Relaxed structures from a DFT study of Si(nPr)Cl3 adsorbed on bare θ-TaN(0001), ending in Ta

They can include metastable forms and reference structures, such as a clean host or a free molecule. Learned potentials proposed many of the starting structures, and made any amorphous part.

A slab (C3Cl3H7N36SiTa48), relaxed in r2SCAN+rVV10 with the first 36 atoms held:
98
Lattice="10.1499 0 0 -5.0749 8.79 0 0 0 30" pbc="T T F"
Ta 0 0 5
Ta 5.075 0 5
Ta 2.537 1.465 5
Ta 7.612 1.465 5
Ta 0 2.93 5
Ta 5.075 2.93 5
Ta -2.537 4.395 5
Ta 2.537 4.395 5
Ta 0 5.86 5
Ta 5.075 5.86 5
Ta -2.537 7.325 5
Ta 2.537 7.325 5
N 3.383 0 6.44
N 8.458 0 6.44
N 0.846 1.465 6.44
N 5.921 1.465 6.44
N -1.692 2.93 6.44
N 3.383 2.93 6.44
N 0.846 4.395 6.44
N 5.921 4.395 6.44
N -1.692 5.86 6.44
N 3.383 5.86 6.44
N -4.229 7.325 6.44
N 0.846 7.325 6.44
Ta 0 0 7.88
Ta 5.075 0 7.88
Ta 2.537 1.465 7.88
Ta 7.612 1.465 7.88
Ta 0 2.93 7.88
Ta 5.075 2.93 7.88
Ta -2.537 4.395 7.88
Ta 2.537 4.395 7.88
Ta 0 5.86 7.88
Ta 5.075 5.86 7.88
Ta -2.537 7.325 7.88
Ta 2.537 7.325 7.88
N 0.845 1.464 9.321
N 5.92 1.464 9.321
N -1.693 2.932 9.324
N 3.383 2.929 9.321
N 0.844 4.395 9.322
N 5.923 4.395 9.324
N -1.695 5.859 9.327
N 3.383 5.859 9.321
N -4.226 7.324 9.323
N 0.844 7.324 9.322
N -1.694 8.787 9.323
N 3.384 8.789 9.321
Ta 0.003 0 10.767
Ta 2.537 1.464 10.766
Ta 7.612 1.466 10.766
Ta -0.001 2.933 10.768
Ta 5.077 2.929 10.767
Ta 2.538 4.396 10.764
Ta 7.611 4.395 10.78
Ta -0.004 5.86 10.771
Ta 5.079 5.86 10.769
Ta -2.538 7.323 10.78
Ta 2.538 7.325 10.764
Ta -0.002 8.787 10.766
N 0.842 1.469 12.171
N 5.918 1.458 12.169
N 3.384 2.928 12.169
N 8.456 2.929 12.188
N 0.846 4.398 12.174
N 5.923 4.391 12.186
N -1.699 5.858 12.201
N 3.384 5.859 12.171
N -4.224 7.326 12.188
N 0.847 7.321 12.174
N -1.693 8.789 12.186
N 3.384 8.789 12.169
Ta 5.087 0.019 13.634
Ta 7.621 1.439 13.634
Ta 2.546 1.487 13.634
Ta 0.009 2.909 13.641
Ta 5.056 2.928 13.637
Ta 2.537 4.395 13.639
Ta 0.018 5.854 13.64
Ta 5.053 5.86 13.636
Ta 2.536 7.324 13.639
Ta 5.059 8.789 13.638
Ta 7.609 4.375 13.709
Ta -2.538 7.34 13.708
H 4.721 5.655 16.269
Cl 7.73 4.178 16.408
Cl -2.232 7.509 16.359
H 2.614 7.032 16.716
H 4.894 8.101 16.713
C 5.118 6.023 17.23
Si -3.197 5.904 17.279
C 4.583 7.43 17.523
C 3.065 7.433 17.63
H 2.683 8.446 17.77
H 4.76 5.303 17.979
H 5.028 7.823 18.444
H 2.726 6.815 18.464
Cl -2.531 5.913 19.209

A slab (C3Cl3H7N36SiTa48), relaxed in r2SCAN+rVV10 with the first 36 atoms held:
98
Lattice="10.1499 0 0 -5.0749 8.79 0 0 0 30" pbc="T T F"
Ta 0 0 5
Ta 5.075 0 5
Ta 2.537 1.465 5
Ta 7.612 1.465 5
Ta 0 2.93 5
Ta 5.075 2.93 5
Ta -2.537 4.395 5
Ta 2.537 4.395 5
Ta 0 5.86 5
Ta 5.075 5.86 5
Ta -2.537 7.325 5
Ta 2.537 7.325 5
N 3.383 0 6.44
N 8.458 0 6.44
N 0.846 1.465 6.44
N 5.921 1.465 6.44
N -1.692 2.93 6.44
N 3.383 2.93 6.44
N 0.846 4.395 6.44
N 5.921 4.395 6.44
N -1.692 5.86 6.44
N 3.383 5.86 6.44
N -4.229 7.325 6.44
N 0.846 7.325 6.44
Ta 0 0 7.88
Ta 5.075 0 7.88
Ta 2.537 1.465 7.88
Ta 7.612 1.465 7.88
Ta 0 2.93 7.88
Ta 5.075 2.93 7.88
Ta -2.537 4.395 7.88
Ta 2.537 4.395 7.88
Ta 0 5.86 7.88
Ta 5.075 5.86 7.88
Ta -2.537 7.325 7.88
Ta 2.537 7.325 7.88
N 3.383 -0.001 9.32
N 0.845 1.464 9.32
N 5.92 1.464 9.32
N -1.692 2.929 9.32
N 3.381 2.933 9.323
N 0.849 4.395 9.323
N 5.918 4.397 9.322
N -1.692 5.859 9.32
N 3.382 5.859 9.329
N 0.849 7.323 9.323
N 5.918 7.321 9.322
N 3.381 8.785 9.323
Ta 5.077 0.001 10.764
Ta 2.536 1.467 10.764
Ta 7.611 1.463 10.764
Ta 0.002 2.929 10.765
Ta 5.073 2.934 10.766
Ta -2.538 4.396 10.764
Ta 2.538 4.397 10.782
Ta 0.006 5.86 10.767
Ta 5.071 5.859 10.78
Ta -2.539 7.324 10.763
Ta 2.538 7.322 10.782
Ta 5.072 8.785 10.765
N 3.383 0 12.163
N 0.843 1.459 12.167
N 5.917 1.469 12.167
N 3.379 2.931 12.183
N 8.457 2.926 12.164
N 0.847 4.391 12.186
N 5.921 4.397 12.184
N -1.684 5.858 12.165
N 3.381 5.859 12.222
N 0.847 7.327 12.186
N 5.921 7.321 12.183
N 3.378 8.787 12.184
Ta 0.012 0.021 13.624
Ta 5.05 0.009 13.638
Ta 2.544 1.447 13.634
Ta 7.615 1.48 13.636
Ta -0.021 2.919 13.638
Ta 5.088 2.903 13.627
Ta -2.519 4.379 13.636
Ta -0.041 5.859 13.633
Ta -2.519 7.335 13.631
Ta 2.525 4.367 13.709
Ta 5.108 5.854 13.694
Ta 2.517 7.355 13.706
H 5.124 6.771 15.653
H 5.327 4.968 15.927
Cl 2.38 4.195 16.378
C 5.118 5.939 16.433
Cl 2.301 7.511 16.395
H -2.954 6.114 16.848
H -3.914 8.422 16.985
Si 3.397 5.876 17.062
C 6.26 6.296 17.39
C -3.948 7.747 17.847
H 6.253 5.615 18.246
H 5.287 7.959 18.406
H -3.101 7.988 18.491
Cl 3.238 5.832 19.097

A slab (C3Cl3H7N36SiTa48), relaxed in r2SCAN+rVV10 with the first 36 atoms held:
98
Lattice="10.1499 0 0 -5.0749 8.79 0 0 0 30" pbc="T T F"
Ta 0 0 5
Ta 5.075 0 5
Ta 2.537 1.465 5
Ta 7.612 1.465 5
Ta 0 2.93 5
Ta 5.075 2.93 5
Ta -2.537 4.395 5
Ta 2.537 4.395 5
Ta 0 5.86 5
Ta 5.075 5.86 5
Ta -2.537 7.325 5
Ta 2.537 7.325 5
N 3.383 0 6.44
N 8.458 0 6.44
N 0.846 1.465 6.44
N 5.921 1.465 6.44
N -1.692 2.93 6.44
N 3.383 2.93 6.44
N 0.846 4.395 6.44
N 5.921 4.395 6.44
N -1.692 5.86 6.44
N 3.383 5.86 6.44
N -4.229 7.325 6.44
N 0.846 7.325 6.44
Ta 0 0 7.88
Ta 5.075 0 7.88
Ta 2.537 1.465 7.88
Ta 7.612 1.465 7.88
Ta 0 2.93 7.88
Ta 5.075 2.93 7.88
Ta -2.537 4.395 7.88
Ta 2.537 4.395 7.88
Ta 0 5.86 7.88
Ta 5.075 5.86 7.88
Ta -2.537 7.325 7.88
Ta 2.537 7.325 7.88
N 3.383 -0.001 9.321
N 0.846 1.464 9.321
N 5.919 1.467 9.323
N 3.385 2.93 9.324
N 8.457 2.93 9.321
N 0.846 4.394 9.321
N 5.918 4.394 9.327
N -1.693 5.859 9.321
N 3.385 5.859 9.324
N 0.846 7.324 9.322
N 5.919 7.321 9.323
N 3.383 8.789 9.32
Ta 5.074 0.002 10.766
Ta 2.539 1.464 10.767
Ta 7.611 1.467 10.766
Ta 0 2.93 10.764
Ta 5.073 2.931 10.78
Ta 2.542 4.395 10.771
Ta 7.61 4.395 10.771
Ta 0 5.861 10.764
Ta 5.073 5.857 10.781
Ta -2.539 7.322 10.765
Ta 2.54 7.326 10.769
Ta 5.074 8.788 10.765
N 8.456 0.003 12.172
N 0.845 1.46 12.166
N 5.917 1.467 12.184
N -1.69 2.931 12.173
N 3.383 2.925 12.186
N 0.85 4.394 12.169
N 5.914 4.393 12.207
N -1.69 5.858 12.173
N 3.386 5.862 12.19
N 0.845 7.327 12.168
N 5.917 7.319 12.182
N -1.694 8.784 12.171
Ta 0.005 0.011 13.634
Ta 2.513 1.452 13.639
Ta 7.619 1.454 13.632
Ta 0.007 2.925 13.641
Ta -2.518 4.391 13.638
Ta 2.495 4.395 13.639
Ta 0.004 5.86 13.639
Ta -2.532 7.332 13.629
Ta 2.518 7.336 13.645
Ta 0.006 8.775 13.638
Ta 5.08 2.906 13.707
Ta 5.08 5.88 13.708
H -2.163 4.574 16.226
Cl 4.76 2.739 16.366
Cl 4.959 6.064 16.416
H 7.801 2.131 16.698
H -0.063 3.193 16.681
C 7.588 4.215 17.192
Si 5.753 4.337 17.259
C 8.118 2.811 17.5
C -0.514 2.802 17.6
H -0.135 1.79 17.75
H -2.198 4.942 17.93
H 7.676 2.432 18.427
H -0.17 3.429 18.427
Cl 5.131 4.325 19.205

A slab (C3Cl3H7N36SiTa48), relaxed in r2SCAN+rVV10 with the first 36 atoms held:
98
Lattice="10.1499 0 0 -5.0749 8.79 0 0 0 30" pbc="T T F"
Ta 0 0 5
Ta 5.075 0 5
Ta 2.537 1.465 5
Ta 7.612 1.465 5
Ta 0 2.93 5
Ta 5.075 2.93 5
Ta -2.537 4.395 5
Ta 2.537 4.395 5
Ta 0 5.86 5
Ta 5.075 5.86 5
Ta -2.537 7.325 5
Ta 2.537 7.325 5
N 3.383 0 6.44
N 8.458 0 6.44
N 0.846 1.465 6.44
N 5.921 1.465 6.44
N -1.692 2.93 6.44
N 3.383 2.93 6.44
N 0.846 4.395 6.44
N 5.921 4.395 6.44
N -1.692 5.86 6.44
N 3.383 5.86 6.44
N -4.229 7.325 6.44
N 0.846 7.325 6.44
Ta 0 0 7.88
Ta 5.075 0 7.88
Ta 2.537 1.465 7.88
Ta 7.612 1.465 7.88
Ta 0 2.93 7.88
Ta 5.075 2.93 7.88
Ta -2.537 4.395 7.88
Ta 2.537 4.395 7.88
Ta 0 5.86 7.88
Ta 5.075 5.86 7.88
Ta -2.537 7.325 7.88
Ta 2.537 7.325 7.88
N 3.383 -0.001 9.321
N 8.456 0.002 9.323
N 0.844 1.465 9.321
N 5.923 1.465 9.324
N 3.384 2.929 9.321
N 8.455 2.929 9.327
N 0.845 4.394 9.321
N 5.923 4.394 9.324
N -1.694 5.856 9.323
N 3.384 5.86 9.322
N 0.845 7.324 9.321
N 5.92 7.324 9.32
Ta -0.001 0.002 10.766
Ta 2.538 1.465 10.764
Ta 7.61 1.466 10.78
Ta -0.002 2.93 10.771
Ta 5.08 2.93 10.771
Ta 2.538 4.396 10.764
Ta 7.611 4.392 10.781
Ta -0.001 5.857 10.765
Ta 5.077 5.861 10.769
Ta -2.538 7.323 10.765
Ta 2.536 7.327 10.766
Ta 0.002 8.789 10.767
N 8.454 0.002 12.184
N 0.847 1.466 12.173
N 5.92 1.46 12.186
N 3.387 2.929 12.169
N 8.451 2.928 12.207
N 0.848 4.393 12.173
N 5.923 4.397 12.19
N -1.695 5.854 12.182
N 3.383 5.861 12.168
N -4.231 7.328 12.172
N 0.844 7.319 12.171
N -1.692 8.785 12.166
Ta 2.545 1.46 13.641
Ta 0.02 2.926 13.638
Ta 5.033 2.93 13.639
Ta 2.542 4.395 13.639
Ta 0.006 5.867 13.629
Ta 5.056 5.871 13.645
Ta -2.532 7.336 13.634
Ta 2.544 7.31 13.638
Ta -5.068 8.779 13.632
Ta -0.025 8.777 13.639
Ta 7.618 1.441 13.707
Ta -2.532 4.415 13.708
H 0.375 3.106 16.227
Cl 7.298 1.275 16.366
Cl -2.652 4.6 16.416
H 0.192 0.665 16.706
H 2.476 1.73 16.685
C -0.023 2.752 17.193
Si 8.292 2.873 17.259
C 0.508 1.348 17.505
C 2.026 1.342 17.606
H 2.407 0.331 17.76
H 0.34 3.481 17.929
H 0.066 0.972 18.434
H 2.37 1.972 18.43
Cl 7.666 2.862 19.204

A slab (C3Cl3H7N36SiTa48), relaxed in r2SCAN+rVV10 with the first 36 atoms held:
98
Lattice="10.1499 0 0 -5.0749 8.79 0 0 0 30" pbc="T T F"
Ta 0 0 5
Ta 5.075 0 5
Ta 2.537 1.465 5
Ta 7.612 1.465 5
Ta 0 2.93 5
Ta 5.075 2.93 5
Ta -2.537 4.395 5
Ta 2.537 4.395 5
Ta 0 5.86 5
Ta 5.075 5.86 5
Ta -2.537 7.325 5
Ta 2.537 7.325 5
N 3.383 0 6.44
N 8.458 0 6.44
N 0.846 1.465 6.44
N 5.921 1.465 6.44
N -1.692 2.93 6.44
N 3.383 2.93 6.44
N 0.846 4.395 6.44
N 5.921 4.395 6.44
N -1.692 5.86 6.44
N 3.383 5.86 6.44
N -4.229 7.325 6.44
N 0.846 7.325 6.44
Ta 0 0 7.88
Ta 5.075 0 7.88
Ta 2.537 1.465 7.88
Ta 7.612 1.465 7.88
Ta 0 2.93 7.88
Ta 5.075 2.93 7.88
Ta -2.537 4.395 7.88
Ta 2.537 4.395 7.88
Ta 0 5.86 7.88
Ta 5.075 5.86 7.88
Ta -2.537 7.325 7.88
Ta 2.537 7.325 7.88
N 8.457 0 9.323
N 0.846 1.466 9.323
N 5.919 1.463 9.325
N -1.691 2.931 9.325
N 3.386 2.928 9.324
N 0.845 4.394 9.322
N 5.921 4.393 9.33
N -1.693 5.855 9.325
N 3.384 5.863 9.319
N 0.843 7.324 9.323
N 5.917 7.325 9.319
N -1.691 8.788 9.322
Ta 10.146 0.002 10.764
Ta 2.54 1.463 10.767
Ta 7.611 1.465 10.765
Ta 0.002 2.929 10.77
Ta 5.077 2.929 10.78
Ta 2.537 4.393 10.759
Ta 7.61 4.391 10.783
Ta -0.002 5.856 10.768
Ta 5.072 5.863 10.771
Ta -2.537 7.322 10.76
Ta 2.536 7.329 10.764
Ta -0.002 8.786 10.77
N 8.452 0.007 12.213
N 5.918 1.446 12.178
N 0.851 1.472 12.189
N -1.68 2.921 12.181
N 3.375 2.925 12.181
N 0.863 4.396 12.185
N 5.923 4.384 12.229
N -1.688 5.861 12.185
N 3.366 5.864 12.16
N -4.226 7.343 12.16
N 0.834 7.321 12.189
N -1.704 8.774 12.186
Ta 0.057 0.028 13.634
Ta 7.595 1.497 13.617
Ta 2.595 4.443 13.625
Ta 5.063 5.878 13.636
Ta -2.609 7.295 13.624
Ta 2.487 7.288 13.634
Ta 2.526 1.471 13.654
Ta 5.065 2.859 13.682
Ta 0.058 2.975 13.658
Ta -2.483 4.359 13.699
Ta 0.002 5.87 13.655
Ta -0.067 8.759 13.658
Cl 8.458 0.003 15.45
Cl 4.184 1.404 15.6
Cl -0.754 4.406 15.607
Si 5.875 4.459 15.57
H 3.06 4.108 16.62
C 5.732 4.469 17.45
H 4.332 6.12 17.462
C 3.195 4.306 17.69
H 5.796 3.439 17.816
H 6.615 4.996 17.826
C 4.441 5.142 17.944
H 2.297 4.816 18.042
H 3.259 3.339 18.196
H 4.537 5.335 19.018

A slab (C3Cl3H7N36SiTa48), relaxed in r2SCAN+rVV10 with the first 36 atoms held:
98
Lattice="10.1499 0 0 -5.0749 8.79 0 0 0 30" pbc="T T F"
Ta 0 0 5
Ta 5.075 0 5
Ta 2.537 1.465 5
Ta 7.612 1.465 5
Ta 0 2.93 5
Ta 5.075 2.93 5
Ta -2.537 4.395 5
Ta 2.537 4.395 5
Ta 0 5.86 5
Ta 5.075 5.86 5
Ta -2.537 7.325 5
Ta 2.537 7.325 5
N 3.383 0 6.44
N 8.458 0 6.44
N 0.846 1.465 6.44
N 5.921 1.465 6.44
N -1.692 2.93 6.44
N 3.383 2.93 6.44
N 0.846 4.395 6.44
N 5.921 4.395 6.44
N -1.692 5.86 6.44
N 3.383 5.86 6.44
N -4.229 7.325 6.44
N 0.846 7.325 6.44
Ta 0 0 7.88
Ta 5.075 0 7.88
Ta 2.537 1.465 7.88
Ta 7.612 1.465 7.88
Ta 0 2.93 7.88
Ta 5.075 2.93 7.88
Ta -2.537 4.395 7.88
Ta 2.537 4.395 7.88
Ta 0 5.86 7.88
Ta 5.075 5.86 7.88
Ta -2.537 7.325 7.88
Ta 2.537 7.325 7.88
N 8.464 0.002 9.324
N 0.846 1.462 9.332
N 5.921 1.462 9.325
N -1.69 2.929 9.321
N 3.381 2.924 9.322
N 0.843 4.392 9.321
N 5.918 4.394 9.319
N -1.695 5.862 9.328
N 3.384 5.86 9.318
N -4.227 7.328 9.332
N 0.846 7.327 9.32
N -1.695 8.788 9.326
Ta 0.007 0.001 10.787
Ta 5.074 0.002 10.767
Ta 2.535 1.459 10.776
Ta 7.617 1.467 10.766
Ta 0.002 2.925 10.773
Ta 5.071 2.923 10.76
Ta 2.533 4.39 10.755
Ta 7.605 4.395 10.763
Ta -0.002 5.865 10.761
Ta 5.07 5.864 10.764
Ta -2.538 7.321 10.79
Ta 2.544 7.329 10.755
N 8.464 0.001 12.19
N 0.849 1.471 12.236
N 5.919 1.455 12.211
N -1.682 2.92 12.171
N 3.38 2.928 12.174
N 0.848 4.389 12.176
N 5.878 4.391 12.154
N -1.689 5.851 12.208
N 3.381 5.856 12.167
N -4.228 7.322 12.235
N 0.87 7.351 12.154
N -1.692 8.783 12.206
Ta 7.633 1.444 13.638
Ta 2.566 1.48 13.647
Ta 5.032 2.962 13.64
Ta 7.56 4.337 13.596
Ta 2.57 4.426 13.616
Ta 5.066 5.79 13.639
Ta 0.086 5.895 13.624
Ta 2.542 7.314 13.614
Ta -0.033 8.727 13.647
Ta 10.111 0.009 13.695
Ta -0.049 3.023 13.658
Ta -2.474 7.298 13.706
Cl 5.928 1.447 15.465
Cl 0.871 1.603 15.484
Si -1.269 5.144 15.539
Cl 5.87 7.235 15.495
C -1.447 5.081 17.416
H 8.248 2.976 17.546
H 6.838 4.003 17.453
H -1.875 6.043 17.724
C 7.831 3.922 17.908
H -0.447 5.034 17.858
C 7.715 3.89 19.426
H 7.091 3.058 19.759
H 7.271 4.814 19.803
H -1.453 3.78 19.892

A slab (C3Cl3H7N36SiTa48), relaxed in r2SCAN+rVV10 with the first 36 atoms held:
98
Lattice="10.1499 0 0 -5.0749 8.79 0 0 0 30" pbc="T T F"
Ta 0 0 5
Ta 5.075 0 5
Ta 2.537 1.465 5
Ta 7.612 1.465 5
Ta 0 2.93 5
Ta 5.075 2.93 5
Ta -2.537 4.395 5
Ta 2.537 4.395 5
Ta 0 5.86 5
Ta 5.075 5.86 5
Ta -2.537 7.325 5
Ta 2.537 7.325 5
N 3.383 0 6.44
N 8.458 0 6.44
N 0.846 1.465 6.44
N 5.921 1.465 6.44
N -1.692 2.93 6.44
N 3.383 2.93 6.44
N 0.846 4.395 6.44
N 5.921 4.395 6.44
N -1.692 5.86 6.44
N 3.383 5.86 6.44
N -4.229 7.325 6.44
N 0.846 7.325 6.44
Ta 0 0 7.88
Ta 5.075 0 7.88
Ta 2.537 1.465 7.88
Ta 7.612 1.465 7.88
Ta 0 2.93 7.88
Ta 5.075 2.93 7.88
Ta -2.537 4.395 7.88
Ta 2.537 4.395 7.88
Ta 0 5.86 7.88
Ta 5.075 5.86 7.88
Ta -2.537 7.325 7.88
Ta 2.537 7.325 7.88
N 8.457 0.001 9.32
N 0.845 1.465 9.323
N 5.919 1.466 9.323
N -1.691 2.933 9.329
N 3.384 2.93 9.326
N 0.843 4.394 9.324
N 5.924 4.393 9.326
N -1.691 5.855 9.328
N 3.384 5.859 9.327
N -4.229 7.323 9.32
N 0.842 7.324 9.323
N -1.693 8.788 9.324
Ta 10.147 0.001 10.76
Ta 2.536 1.466 10.766
Ta 7.61 1.468 10.762
Ta -0.003 2.931 10.773
Ta 5.077 2.93 10.771
Ta -2.532 4.393 10.781
Ta 2.54 4.394 10.772
Ta -0.004 5.856 10.773
Ta 5.078 5.858 10.768
Ta -2.537 7.322 10.763
Ta 2.536 7.323 10.764
Ta -0.005 8.788 10.763
N 3.373 0.001 12.188
N 8.464 0.01 12.159
N 0.845 1.449 12.188
N 5.911 1.467 12.181
N 3.384 2.922 12.185
N 8.458 2.925 12.219
N 0.839 4.393 12.183
N 5.927 4.376 12.183
N -1.681 5.855 12.226
N 3.386 5.861 12.206
N -4.227 7.33 12.166
N 0.828 7.336 12.166
Ta 5.09 0.067 13.645
Ta 7.604 1.413 13.629
Ta 0.083 2.89 13.648
Ta 2.478 4.387 13.65
Ta 5.097 5.827 13.636
Ta 0.082 5.899 13.65
Ta -2.561 7.345 13.626
Ta 2.492 7.402 13.628
Ta 5.087 8.722 13.634
Ta 2.51 1.445 13.654
Ta 5.033 2.963 13.663
Ta 7.581 4.381 13.683
Cl 8.484 2.801 15.475
Cl -1.676 5.966 15.476
Si 3.367 5.97 15.543
Cl 4.246 1.485 15.584
C 3.37 6.177 17.417
H 2.445 8.127 17.402
H 4.19 8.172 17.425
H 2.504 5.632 17.808
H 4.262 5.684 17.816
C 3.324 7.648 17.844
C 3.302 7.808 19.359
H 8.354 0.072 19.642
H 2.422 7.325 19.791
H 4.186 7.356 19.815

A slab (C3Cl3H7N36SiTa48), relaxed in rev-vdW-DF2 with the first 36 atoms held:
98
Lattice="10.1844 0 0 -5.0922 8.8199 0 0 0 30.102" pbc="T T F"
Ta 0 0 5.017
Ta 5.092 0 5.017
Ta 2.546 1.47 5.017
Ta 7.638 1.47 5.017
Ta 0 2.94 5.017
Ta 5.092 2.94 5.017
Ta -2.546 4.41 5.017
Ta 2.546 4.41 5.017
Ta 0 5.88 5.017
Ta 5.092 5.88 5.017
Ta -2.546 7.35 5.017
Ta 2.546 7.35 5.017
N 3.394 0 6.462
N 8.487 0 6.462
N 0.849 1.47 6.462
N 5.941 1.47 6.462
N -1.698 2.94 6.462
N 3.395 2.94 6.462
N 0.849 4.41 6.462
N 5.941 4.41 6.462
N -1.698 5.88 6.462
N 3.394 5.88 6.462
N -4.243 7.35 6.462
N 0.849 7.35 6.462
Ta 0 0 7.907
Ta 5.092 0 7.907
Ta 2.546 1.47 7.907
Ta 7.638 1.47 7.907
Ta 0 2.94 7.907
Ta 5.092 2.94 7.907
Ta -2.546 4.41 7.907
Ta 2.546 4.41 7.907
Ta 0 5.88 7.907
Ta 5.092 5.88 7.907
Ta -2.546 7.35 7.907
Ta 2.546 7.35 7.907
N 8.487 -0.001 9.353
N 0.848 1.469 9.354
N 5.941 1.47 9.354
N -1.699 2.942 9.356
N 3.395 2.94 9.353
N 0.847 4.41 9.354
N 5.943 4.41 9.355
N -1.7 5.879 9.358
N 3.394 5.879 9.353
N -4.241 7.349 9.355
N 0.847 7.349 9.354
N -1.699 8.817 9.356
Ta 0.002 0 10.804
Ta 2.546 1.469 10.803
Ta 7.638 1.471 10.803
Ta -0.001 2.942 10.805
Ta 5.094 2.94 10.803
Ta -2.547 4.41 10.814
Ta 2.546 4.41 10.801
Ta -0.004 5.88 10.807
Ta 5.095 5.88 10.805
Ta -2.547 7.348 10.814
Ta 2.546 7.35 10.801
Ta -0.002 8.818 10.804
N 0.846 1.472 12.214
N 5.939 1.465 12.213
N 3.396 2.938 12.212
N 8.485 2.942 12.23
N 0.848 4.412 12.216
N 5.947 4.406 12.227
N -1.706 5.879 12.241
N 3.394 5.879 12.212
N 0.849 7.346 12.216
N -4.236 7.351 12.228
N -1.699 8.817 12.228
N 3.395 8.819 12.212
Ta 5.104 0.016 13.678
Ta 7.646 1.449 13.679
Ta 2.553 1.487 13.679
Ta 0.009 2.921 13.682
Ta 5.078 2.94 13.68
Ta 2.547 4.408 13.683
Ta 7.634 4.399 13.745
Ta 0.015 5.874 13.679
Ta 5.073 5.878 13.675
Ta 2.545 7.348 13.682
Ta -2.551 7.359 13.745
Ta 5.077 8.818 13.681
Cl -2.403 4.186 16.441
H 4.755 5.593 16.368
Cl -2.292 7.555 16.403
H 2.567 6.883 16.869
H 4.809 8.042 16.858
C 5.134 5.961 17.346
Si -3.198 5.907 17.359
C 4.54 7.341 17.669
C 3.02 7.274 17.796
H 2.595 8.271 17.981
H 4.816 5.205 18.088
H 2.718 6.609 18.621
H 4.981 7.743 18.596
Cl -2.474 5.926 19.284

A slab (C3Cl3H7N36SiTa48), relaxed in vdW-DF2 with the first 36 atoms held:
98
Lattice="10.427 0 0 -5.2135 9.03 0 0 0 30.819" pbc="T T F"
Ta 0 0 5.137
Ta 5.214 0 5.137
Ta 2.606 1.505 5.137
Ta 7.82 1.505 5.137
Ta 0 3.01 5.137
Ta 5.214 3.01 5.137
Ta -2.606 4.515 5.137
Ta 2.606 4.515 5.137
Ta 0 6.02 5.137
Ta 5.213 6.02 5.137
Ta -2.606 7.525 5.137
Ta 2.606 7.525 5.137
N 3.475 0 6.616
N 8.689 0 6.616
N 0.869 1.505 6.616
N 6.083 1.505 6.616
N -1.738 3.01 6.616
N 3.475 3.01 6.616
N 0.869 4.515 6.616
N 6.083 4.515 6.616
N -1.738 6.02 6.616
N 3.475 6.02 6.616
N -4.345 7.525 6.616
N 0.869 7.525 6.616
Ta 0 0 8.095
Ta 5.214 0 8.095
Ta 2.606 1.505 8.095
Ta 7.82 1.505 8.095
Ta 0 3.01 8.095
Ta 5.214 3.01 8.095
Ta -2.606 4.515 8.095
Ta 2.606 4.515 8.095
Ta 0 6.02 8.095
Ta 5.213 6.02 8.095
Ta -2.606 7.525 8.095
Ta 2.606 7.525 8.095
N 8.689 -0.001 9.576
N 0.869 1.504 9.577
N 6.082 1.504 9.577
N -1.738 3.01 9.577
N 3.475 3.009 9.576
N 0.868 4.514 9.577
N 6.083 4.514 9.576
N -1.739 6.02 9.578
N 3.475 6.019 9.576
N -4.344 7.524 9.577
N 0.868 7.524 9.576
N -1.739 9.028 9.578
Ta 0.001 0 11.064
Ta 5.213 -0.001 11.064
Ta 2.607 1.505 11.064
Ta 7.82 1.505 11.063
Ta 0 3.01 11.064
Ta 5.214 3.01 11.063
Ta -2.607 4.515 11.065
Ta 2.607 4.515 11.063
Ta -0.001 6.021 11.064
Ta 5.214 6.02 11.062
Ta -2.607 7.525 11.069
Ta 2.607 7.525 11.063
N 0.868 1.504 12.501
N 6.081 1.502 12.501
N 3.475 3.008 12.501
N 8.688 3.009 12.502
N 0.867 4.514 12.501
N 6.083 4.512 12.501
N -1.741 6.02 12.508
N 3.474 6.018 12.499
N -4.341 7.524 12.506
N 0.868 7.523 12.501
N -1.74 9.027 12.507
N 3.476 9.028 12.5
Ta 5.217 0.004 14.018
Ta 2.608 1.508 14.019
Ta 7.82 1.5 14.021
Ta -0.001 3.005 14.022
Ta 5.211 3.009 14.021
Ta 2.606 4.512 14.021
Ta 7.82 4.508 14.026
Ta 0.002 6.012 14.018
Ta 5.205 6.016 14.011
Ta -2.61 7.522 14.048
Ta 2.605 7.521 14.02
Ta 5.205 9.026 14.018
H 5.037 5.884 17.247
H 2.701 7.115 17.375
Cl -2.393 7.755 17.406
H 4.902 8.341 17.684
Cl -2.528 4.428 17.964
C 5.225 6.27 18.257
C 2.999 7.534 18.341
C 4.533 7.645 18.445
H 2.53 8.516 18.439
Si -3.35 6.255 18.528
H 4.808 5.531 18.952
H 2.598 6.885 19.123
H 4.803 8.07 19.417
Cl -2.879 6.606 20.52
